Relaxed structures from a DFT study of As on Ga's site at the As core of the 30° Shockley partial in GaAs (F-43m)

They can include metastable forms and reference structures, such as a clean host or a free molecule. Learned potentials proposed many of the starting structures, and made any amorphous part.

The defect in the dipole's cell (As289Ga287, charge -1, net moment 1 μB), relaxed in r2SCAN:
576
Lattice="21.4436 -19.6645 0.9696 20.3312 19.6645 -0.8532 0 0 16.0337" pbc="T T T"
As 12.492 9.395 -0.371
Ga 28.724 10.237 -0.279
As 17.181 6.111 -0.191
As 24.15 6.123 -0.151
Ga 19.503 6.931 -0.155
Ga 26.456 6.941 -0.202
As 19.486 9.387 -0.164
As 26.428 9.392 -0.203
Ga 14.826 10.207 -0.238
Ga 21.805 10.207 -0.155
As 14.857 12.67 -0.207
Ga 24.213 3.671 -0.098
As 21.814 12.662 -0.118
Ga 17.189 13.484 -0.131
Ga 24.127 13.486 -0.142
As 24.163 15.939 -0.065
Ga 22.019 0.397 0.046
As 17.257 15.94 -0.043
Ga 19.591 16.775 -0.015
Ga 15.055 0.315 0.091
As 17.552 -3.684 0.219
Ga 26.86 -2.857 0.236
As 31.645 -3.585 0.394
Ga 12.991 -2.857 0.371
Ga 10.723 -6.249 0.488
Ga 31.624 -6.067 0.492
As 10.751 -3.847 0.507
As 8.397 -6.996 0.611
Ga 6.133 -2.88 0.743
Ga 34.002 -2.808 0.862
As 6.233 -0.419 0.896
Ga 3.975 0.425 0.964
As 41.229 -0.426 1.102
Ga 38.94 0.41 1.164
As 4.226 2.877 1.206
As 34.164 -0.366 1.283
Ga 6.584 3.674 1.272
As 6.64 6.136 1.362
Ga 34.489 3.748 1.509
As 34.526 6.189 1.54
Ga 8.99 6.906 1.524
Ga 11.328 10.247 1.607
As 11.415 2.746 1.654
As 32.189 2.995 1.677
As 13.681 6.115 1.709
Ga 29.907 6.999 1.676
As 29.891 9.437 1.7
Ga 13.71 3.652 1.771
As 27.62 6.135 1.793
Ga 16.007 6.934 1.797
As 15.999 9.393 1.78
As 22.959 9.385 1.845
Ga 18.324 10.208 1.837
Ga 25.269 10.202 1.81
As 25.264 12.65 1.846
As 18.421 2.846 1.902
As 25.379 2.856 1.909
Ga 20.732 3.664 1.915
Ga 27.677 3.68 1.851
As 20.672 6.117 1.858
Ga 22.985 6.933 1.853
As 18.343 12.666 1.876
Ga 20.664 13.487 1.896
As 9.558 -0.616 2.002
As 23.218 -0.421 2.047
As 30.042 -0.407 1.955
Ga 11.789 0.302 2.038
Ga 25.517 0.403 2.008
As 20.718 15.942 1.982
Ga 23.038 16.777 1.964
As 16.265 -0.431 2.116
Ga 18.555 0.396 2.068
As 18.733 -16.79 2.212
Ga 21.046 -15.96 2.178
As 21.042 -3.687 2.193
Ga 16.403 -2.878 2.237
Ga 23.352 -2.871 2.192
As 21.108 -13.504 2.254
Ga 16.499 -12.67 2.316
Ga 23.429 -12.686 2.261
As 16.502 -10.222 2.341
As 23.45 -10.228 2.29
Ga 18.81 -9.406 2.295
Ga 25.775 -9.414 2.329
As 18.789 -6.954 2.28
As 25.767 -6.957 2.305
Ga 21.099 -6.139 2.26
As 14.127 -3.736 2.342
As 28.052 -3.677 2.283
Ga 30.373 -2.82 2.319
Ga 14.161 -6.172 2.374
Ga 28.093 -6.134 2.374
Ga 32.17 0.655 2.378
As 30.453 -10.273 2.466
Ga 11.875 -9.434 2.471
As 11.861 -6.997 2.5
As 32.794 -6.938 2.53
Ga 9.553 -2.986 2.469
Ga 7.236 -6.199 2.633
As 7.253 -3.765 2.699
Ga 35.137 -6.153 2.755
As 35.193 -3.695 2.843
Ga 37.551 -2.892 2.939
Ga 7.526 0.393 2.876
As 2.852 -0.422 2.967
Ga 0.566 0.416 3.032
As 37.793 -0.438 3.149
Ga 35.51 0.366 3.247
As 7.782 2.831 3.275
As 35.617 2.855 3.463
Ga 10.163 3.568 3.566
As 10.163 6.061 3.568
Ga 33.378 6.991 3.566
As 12.494 9.402 3.64
Ga 31.083 3.847 3.692
As 31.049 6.261 3.684
Ga 12.487 6.924 3.684
Ga 28.737 10.222 3.728
As 14.917 2.836 3.824
As 28.84 2.862 3.843
As 17.185 6.118 3.819
Ga 26.462 6.947 3.803
As 19.488 9.389 3.843
As 26.432 9.396 3.803
Ga 14.826 10.216 3.771
As 14.849 12.68 3.804
As 21.912 2.851 3.929
Ga 17.237 3.661 3.884
Ga 24.214 3.669 3.907
As 24.156 6.123 3.854
Ga 19.506 6.933 3.855
Ga 21.806 10.207 3.853
As 21.817 12.663 3.89
Ga 17.182 13.486 3.882
Ga 24.131 13.485 3.866
As 24.178 15.943 3.943
Ga 22.057 0.4 4.041
Ga 28.912 0.381 3.98
As 17.239 15.943 3.977
Ga 19.569 16.774 3.999
As 19.767 -0.422 4.061
As 26.625 -0.42 4.056
Ga 15.066 0.387 4.097
As 22.186 -16.785 4.176
Ga 17.579 -15.965 4.234
Ga 24.516 -15.957 4.184
As 17.586 -3.698 4.23
As 24.529 -3.691 4.22
Ga 19.881 -2.873 4.192
As 12.76 -0.456 4.185
As 17.639 -13.505 4.304
As 24.586 -13.5 4.266
Ga 19.95 -12.684 4.267
Ga 26.92 -12.687 4.324
As 19.965 -10.228 4.297
As 26.951 -10.224 4.346
Ga 22.281 -9.411 4.291
As 22.265 -6.956 4.274
Ga 17.633 -6.148 4.29
Ga 24.584 -6.144 4.294
Ga 12.951 -2.899 4.322
Ga 26.846 -2.864 4.251
As 13.049 -10.241 4.444
Ga 15.353 -9.421 4.364
Ga 29.288 -9.414 4.444
As 15.335 -6.98 4.358
As 29.3 -6.937 4.4
As 31.661 -3.583 4.397
Ga 10.686 -6.161 4.507
Ga 31.63 -6.067 4.495
As 10.655 -3.702 4.526
As 8.39 -7 4.618
Ga 6.166 -2.906 4.74
Ga 34.043 -2.846 4.854
As 6.356 -0.44 4.874
Ga 32.256 0.65 4.862
Ga 4.059 0.416 4.961
As 41.162 -0.425 5.129
Ga 38.873 0.412 5.204
As 4.242 2.876 5.207
As 34.38 -0.432 5.277
Ga 6.593 3.683 5.263
As 6.642 6.145 5.363
Ga 34.511 3.752 5.489
As 34.535 6.192 5.55
Ga 8.986 6.929 5.53
As 32.227 2.975 5.641
Ga 11.327 10.257 5.614
As 11.377 2.779 5.675
As 13.673 6.107 5.719
Ga 29.902 7.004 5.716
As 29.891 9.439 5.723
Ga 13.714 3.639 5.789
Ga 27.668 3.683 5.83
As 27.615 6.138 5.802
Ga 16.004 6.931 5.805
As 15.997 9.391 5.786
Ga 18.324 10.205 5.844
Ga 25.271 10.198 5.819
As 30.242 -0.35 5.949
As 18.436 2.853 5.907
As 25.372 2.855 5.919
Ga 20.744 3.669 5.923
As 20.68 6.121 5.865
Ga 22.992 6.934 5.858
As 22.961 9.386 5.853
As 25.26 12.646 5.857
As 18.344 12.662 5.881
Ga 20.664 13.484 5.902
Ga 18.606 0.403 6.043
Ga 25.479 0.402 6.048
As 20.717 15.94 5.982
Ga 23.033 16.779 5.962
As 16.325 -0.427 6.069
As 23.19 -0.424 6.077
As 18.716 -16.789 6.224
Ga 21.032 -15.958 6.189
As 21.042 -3.689 6.212
Ga 16.418 -2.879 6.222
Ga 23.351 -2.873 6.207
Ga 11.614 0.368 6.209
As 21.102 -13.502 6.263
Ga 16.505 -12.668 6.327
Ga 23.422 -12.678 6.268
As 23.45 -10.221 6.297
Ga 18.813 -9.407 6.31
Ga 25.776 -9.404 6.337
As 18.79 -6.955 6.299
As 25.775 -6.945 6.311
Ga 21.1 -6.141 6.275
As 14.132 -3.724 6.306
As 28.075 -3.656 6.284
Ga 30.402 -2.783 6.317
As 16.505 -10.221 6.362
Ga 14.17 -6.171 6.361
Ga 28.104 -6.117 6.374
As 30.45 -10.257 6.475
Ga 11.881 -9.452 6.455
As 11.875 -7.017 6.457
As 32.791 -6.931 6.541
Ga 7.233 -6.214 6.644
Ga 9.534 -3.022 6.623
As 7.23 -3.776 6.73
Ga 35.132 -6.148 6.775
As 35.178 -3.689 6.88
As 2.854 -0.418 6.936
Ga 37.531 -2.879 6.961
Ga 0.573 0.419 7.006
Ga 7.344 0.425 6.966
As 9.517 -0.626 7.225
As 37.711 -0.419 7.205
Ga 35.415 0.443 7.337
As 7.752 2.852 7.286
As 35.6 2.901 7.485
Ga 10.145 3.605 7.591
As 10.15 6.089 7.576
Ga 33.374 6.992 7.576
As 12.494 9.41 7.646
Ga 31.085 3.729 7.679
As 31.07 6.181 7.684
Ga 12.484 6.936 7.689
Ga 28.727 10.227 7.739
As 14.946 2.851 7.832
As 28.812 2.885 7.842
As 17.195 6.132 7.825
Ga 26.457 6.938 7.815
As 26.429 9.389 7.814
Ga 14.83 10.215 7.778
As 14.858 12.676 7.81
Ga 28.999 0.441 7.914
As 21.912 2.85 7.942
Ga 17.258 3.679 7.888
Ga 24.216 3.67 7.918
As 24.15 6.123 7.866
Ga 19.515 6.941 7.863
As 19.491 9.394 7.853
Ga 21.808 10.208 7.862
As 21.811 12.662 7.9
Ga 17.191 13.487 7.887
Ga 24.122 13.48 7.875
As 26.698 -0.409 8.034
As 17.255 15.942 7.975
As 24.145 15.934 7.951
Ga 19.586 16.776 8.006
As 12.98 -0.466 8.076
As 19.726 -0.417 8.09
Ga 15.219 0.412 8.062
Ga 22.025 0.398 8.067
As 22.187 -16.784 8.176
Ga 24.516 -15.953 8.182
As 17.564 -3.686 8.244
As 24.542 -3.684 8.228
Ga 19.867 -2.869 8.203
Ga 17.58 -15.961 8.252
As 17.64 -13.504 8.317
As 24.584 -13.497 8.267
Ga 19.952 -12.684 8.279
Ga 26.916 -12.686 8.326
As 19.971 -10.228 8.307
Ga 22.287 -9.41 8.302
As 22.274 -6.955 8.284
Ga 17.621 -6.139 8.303
Ga 24.593 -6.139 8.302
Ga 12.992 -2.921 8.313
Ga 26.861 -2.858 8.253
As 26.949 -10.222 8.352
Ga 15.339 -9.408 8.376
Ga 29.279 -9.395 8.446
As 15.314 -6.955 8.375
As 29.293 -6.924 8.408
As 31.645 -3.582 8.41
As 13.032 -10.226 8.46
Ga 10.736 -6.301 8.5
Ga 31.625 -6.063 8.506
As 10.76 -3.892 8.504
As 8.397 -7.006 8.624
Ga 6.11 -2.896 8.751
Ga 34.003 -2.806 8.879
As 6.152 -0.424 8.907
Ga 3.912 0.44 8.993
As 41.219 -0.425 9.129
Ga 38.933 0.41 9.186
As 4.215 2.887 9.218
As 34.166 -0.365 9.3
Ga 6.574 3.693 9.277
As 6.63 6.154 9.373
Ga 34.49 3.747 9.528
Ga 8.966 6.969 9.524
As 34.528 6.188 9.562
Ga 11.33 10.259 9.623
As 11.417 2.826 9.655
As 32.19 2.995 9.696
As 13.69 6.139 9.721
Ga 29.909 7.001 9.696
As 29.893 9.441 9.722
As 9.601 -0.599 9.756
Ga 13.73 3.683 9.78
As 27.622 6.137 9.812
Ga 16.019 6.947 9.813
As 16.003 9.404 9.797
Ga 25.276 10.208 9.827
As 18.432 2.856 9.919
As 25.38 2.857 9.928
Ga 20.744 3.67 9.933
Ga 27.678 3.681 9.869
As 20.679 6.123 9.877
Ga 22.992 6.938 9.871
As 22.965 9.392 9.863
Ga 18.329 10.215 9.854
As 18.346 12.671 9.894
As 25.273 12.659 9.86
Ga 20.667 13.489 9.916
As 30.044 -0.407 9.973
Ga 11.801 0.403 9.989
Ga 25.517 0.403 10.028
As 20.72 15.944 10.001
Ga 23.039 16.778 9.986
As 16.26 -0.413 10.142
As 23.217 -0.42 10.07
Ga 18.565 0.405 10.091
As 18.73 -16.791 10.231
Ga 21.042 -15.959 10.198
As 21.044 -3.686 10.215
Ga 16.407 -2.866 10.249
Ga 23.355 -2.871 10.212
As 21.107 -13.503 10.273
Ga 16.5 -12.67 10.336
Ga 23.427 -12.684 10.28
As 23.451 -10.227 10.308
Ga 18.813 -9.407 10.315
Ga 25.775 -9.412 10.348
As 18.792 -6.955 10.301
As 25.768 -6.955 10.323
Ga 21.102 -6.139 10.28
As 28.053 -3.676 10.301
Ga 30.374 -2.82 10.337
As 16.504 -10.221 10.364
Ga 14.154 -6.138 10.389
Ga 28.094 -6.132 10.391
As 14.108 -3.675 10.356
Ga 9.57 -2.986 10.43
Ga 32.172 0.655 10.396
As 30.443 -10.229 10.476
Ga 11.88 -9.435 10.494
As 11.865 -6.994 10.526
As 32.796 -6.929 10.548
Ga 7.246 -6.189 10.644
As 7.265 -3.746 10.699
Ga 35.139 -6.149 10.773
Ga 7.528 0.423 10.785
As 35.194 -3.692 10.862
Ga 37.551 -2.891 10.959
As 2.841 -0.422 11.004
Ga 0.557 0.418 11.061
As 37.792 -0.438 11.173
Ga 35.509 0.365 11.268
As 7.79 2.851 11.261
As 35.617 2.854 11.483
Ga 10.138 3.694 11.536
As 10.146 6.15 11.552
Ga 33.379 6.995 11.586
Ga 31.084 3.849 11.71
As 31.05 6.264 11.703
Ga 12.492 6.94 11.697
As 12.498 9.413 11.658
Ga 28.739 10.237 11.747
As 14.936 2.874 11.832
As 17.19 6.13 11.836
Ga 26.464 6.954 11.821
As 26.436 9.406 11.821
Ga 14.83 10.222 11.79
As 14.852 12.684 11.823
As 21.913 2.853 11.95
As 28.84 2.863 11.861
Ga 17.262 3.679 11.904
Ga 24.216 3.672 11.926
As 24.159 6.127 11.873
Ga 19.512 6.942 11.874
As 19.494 9.396 11.861
Ga 21.812 10.215 11.872
As 21.827 12.671 11.907
Ga 17.185 13.488 11.902
Ga 24.143 13.496 11.884
Ga 28.913 0.382 11.998
As 17.242 15.944 11.996
As 24.202 15.953 11.956
Ga 19.573 16.774 12.02
As 12.749 -0.39 12.128
As 19.753 -0.418 12.089
As 26.627 -0.421 12.075
Ga 22.05 0.402 12.062
Ga 15.097 0.452 12.144
As 22.187 -16.784 12.194
Ga 24.517 -15.955 12.205
As 17.575 -3.69 12.247
As 24.531 -3.691 12.239
Ga 19.874 -2.87 12.209
Ga 17.579 -15.965 12.254
As 17.641 -13.507 12.322
As 24.586 -13.498 12.286
Ga 19.951 -12.685 12.286
Ga 26.919 -12.686 12.345
As 19.967 -10.228 12.316
Ga 22.283 -9.411 12.31
As 22.267 -6.957 12.293
Ga 17.629 -6.141 12.305
Ga 24.587 -6.144 12.313
Ga 26.848 -2.865 12.27
As 26.951 -10.223 12.365
Ga 15.348 -9.405 12.377
As 15.325 -6.958 12.373
As 29.299 -6.93 12.422
As 31.661 -3.582 12.416
Ga 12.917 -2.875 12.367
As 13.049 -10.234 12.468
Ga 29.285 -9.404 12.469
Ga 10.68 -6.13 12.518
Ga 31.631 -6.065 12.514
As 10.627 -3.654 12.528
As 8.391 -6.979 12.636
Ga 6.194 -2.883 12.756
Ga 34.043 -2.846 12.873
As 6.44 -0.424 12.855
Ga 32.256 0.65 12.88
Ga 4.116 0.412 12.963
As 10.65 0.54 13.042
As 41.164 -0.425 13.157
Ga 38.875 0.412 13.227
As 4.255 2.873 13.22
As 34.379 -0.432 13.297
Ga 6.606 3.669 13.283
As 6.649 6.135 13.378
Ga 34.511 3.753 13.506
As 11.313 2.846 13.587
As 34.535 6.193 13.567
Ga 8.987 6.929 13.56
Ga 11.328 10.255 13.636
As 32.228 2.975 13.658
As 13.649 6.074 13.736
Ga 29.903 7.012 13.733
As 29.89 9.448 13.741
Ga 13.737 3.591 13.823
Ga 27.668 3.686 13.847
As 27.617 6.142 13.819
Ga 15.989 6.912 13.825
As 15.99 9.378 13.804
Ga 25.279 10.216 13.838
As 18.431 2.853 13.93
As 25.373 2.857 13.936
Ga 20.742 3.67 13.943
As 20.681 6.124 13.884
Ga 22.994 6.941 13.876
As 22.968 9.395 13.871
Ga 18.32 10.199 13.862
As 18.345 12.658 13.898
As 25.282 12.67 13.875
Ga 20.668 13.484 13.919
As 30.243 -0.35 13.966
As 20.73 15.941 13.998
Ga 23.053 16.78 13.978
As 16.278 -0.419 14.125
As 23.189 -0.423 14.092
Ga 18.571 0.402 14.07
Ga 25.479 0.403 14.064
As 18.719 -16.788 14.243
Ga 21.036 -15.959 14.21
As 21.038 -3.688 14.227
Ga 16.389 -2.874 14.231
Ga 23.348 -2.873 14.223
As 21.104 -13.502 14.282
Ga 16.505 -12.665 14.341
Ga 23.425 -12.679 14.29
As 23.452 -10.223 14.317
Ga 18.812 -9.404 14.325
As 18.787 -6.952 14.313
As 25.777 -6.948 14.331
Ga 21.097 -6.14 14.29
As 28.076 -3.658 14.305
Ga 30.402 -2.784 14.335
As 16.504 -10.217 14.372
Ga 25.779 -9.407 14.359
Ga 14.157 -6.142 14.377
Ga 28.105 -6.12 14.399
As 14.1 -3.695 14.354
As 30.45 -10.257 14.499
Ga 11.875 -9.426 14.471
As 11.861 -6.986 14.476
As 32.792 -6.932 14.56
Ga 9.583 -2.873 14.649
Ga 7.255 -6.162 14.669
Ga 35.132 -6.149 14.793
As 7.283 -3.715 14.751
As 35.179 -3.689 14.897
As 2.896 -0.418 14.942
Ga 37.531 -2.88 14.979
Ga 0.604 0.417 15.019
Ga 7.5 0.36 14.979
As 9.788 -0.469 15.208
As 37.709 -0.42 15.224
As 7.741 2.82 15.309
Ga 35.414 0.443 15.355
As 35.601 2.901 15.502
Ga 10.12 3.525 15.633
As 10.161 6.033 15.585
Ga 33.371 6.997 15.589
Ga 31.084 3.73 15.695
As 31.069 6.182 15.699
Ga 12.48 6.916 15.713
Ga 28.998 0.441 15.93
As 14.922 2.789 15.867
As 28.812 2.886 15.858
Ga 17.228 3.653 15.908
As 12.797 -0.488 16.03
As 26.698 -0.409 16.049
As 21.909 2.85 15.96
As 19.72 -0.419 16.102
As 22.199 -16.786 16.193
Ga 24.531 -15.961 16.202
As 24.541 -3.684 16.243
Ga 19.856 -2.871 16.216
Ga 17.581 -15.96 16.268
As 17.64 -13.503 16.332
As 24.591 -13.503 16.286
Ga 19.951 -12.683 16.296
Ga 26.927 -12.698 16.347
As 19.97 -10.227 16.323
Ga 22.285 -9.409 16.318
As 22.272 -6.954 16.299
Ga 17.615 -6.136 16.315
Ga 24.591 -6.139 16.319
As 26.953 -10.232 16.371
Ga 15.337 -9.408 16.384
As 15.311 -6.96 16.379
As 29.295 -6.935 16.431
As 13.028 -10.219 16.47
Ga 29.285 -9.41 16.477
